Relaxed structures: Al0.0625Ga0.9375As0.5625Sb0.4375/In0.5Al0.125Ga0.375As on InP(001)

Each layer is strained to the substrate's lattice, and an alloy is one quasirandom cell.

A superlattice of the two layers (Al5As39Ga29In14Sb9), relaxed in r2SCAN:
96
Lattice="8.3226 0 0 0 8.3226 0 0 0 35.0159" pbc="T T T"
Ga 4.187 0.007 0.842
Ga 4.27 4.149 0.813
Ga 8.21 4.182 0.83
Al 8.298 8.307 0.835
As 6.237 0.006 2.225
As 2.088 8.318 2.184
As 6.228 4.147 2.295
Sb 2.091 4.171 2.256
Ga 6.17 6.272 3.605
Ga 2.084 1.962 3.684
Ga 6.237 2.039 3.655
Ga 2.169 6.369 3.664
As 4.165 2.03 5.043
As 8.319 2.007 5.05
As 4.18 6.299 5.061
Sb 8.319 6.28 5.116
Ga 4.16 4.158 6.328
Ga 0.007 4.02 6.44
Ga 4.174 0.014 6.513
Ga 8.314 0.108 6.625
As 6.21 0.048 7.938
Sb 2.118 4.129 7.95
Sb 6.211 4.128 7.944
As 2.115 0.044 7.95
Ga 6.243 6.366 9.338
Ga 2.081 6.348 9.365
Ga 2.192 1.985 9.474
Ga 6.14 1.968 9.454
As 4.181 2.011 10.922
Sb 8.312 2.015 10.935
Sb 4.176 6.287 10.918
Sb 8.307 6.316 10.937
Ga 4.243 4.041 12.299
Ga 8.215 4.16 12.406
Ga 4.166 0.099 12.464
Al 0.005 0.012 12.634
Sb 2.108 4.126 13.817
As 6.191 4.123 13.808
As 6.184 0.033 13.898
As 2.148 0.051 13.922
Ga 6.114 6.217 15.17
Ga 6.215 2.099 15.29
Ga 2.234 6.311 15.254
Ga 2.105 2.031 15.405
Sb 8.312 6.251 16.586
As 8.284 2.064 16.669
As 4.196 6.163 16.712
As 4.202 2.16 16.753
Al 4.184 4.173 18.187
In 4.209 8.309 18.242
In 8.265 0.051 18.324
In 8.301 4.103 18.292
As 2.216 4.147 19.648
As 6.106 4.236 19.741
As 2.097 0.017 19.777
As 6.213 8.241 19.917
In 2.146 2.124 21.303
In 6.181 2.13 21.32
In 2.115 6.202 21.266
Ga 6.196 6.187 21.263
As 8.212 6.132 22.674
As 0.005 2.194 22.8
As 4.265 6.239 22.797
As 4.159 2.083 22.961
Ga 4.189 4.206 24.217
Ga 8.282 4.202 24.191
Al 4.194 8.281 24.222
In 8.282 8.288 24.195
As 2.073 4.266 25.506
As 6.238 4.169 25.615
As 2.181 8.213 25.608
As 6.134 0.002 25.719
In 2.115 2.114 27.023
Ga 6.204 2.118 27.035
Ga 2.115 6.202 27.005
Ga 6.21 6.213 27.023
As 0.005 6.232 28.3
As 8.216 2.084 28.422
As 4.158 6.124 28.429
As 4.267 2.196 28.547
In 8.282 4.205 29.941
In 4.183 8.283 29.933
In 8.29 8.273 29.921
Al 4.197 4.201 29.974
As 2.169 4.172 31.357
As 6.15 4.287 31.483
As 6.242 8.198 31.529
As 2.069 8.32 31.453
In 6.245 2.083 32.924
In 2.082 2.115 32.969
In 2.095 6.215 32.992
Ga 6.222 6.242 32.995
As 4.186 2.072 34.511
As 8.301 2.088 34.533
As 4.265 6.244 34.486
As 8.214 6.237 34.456
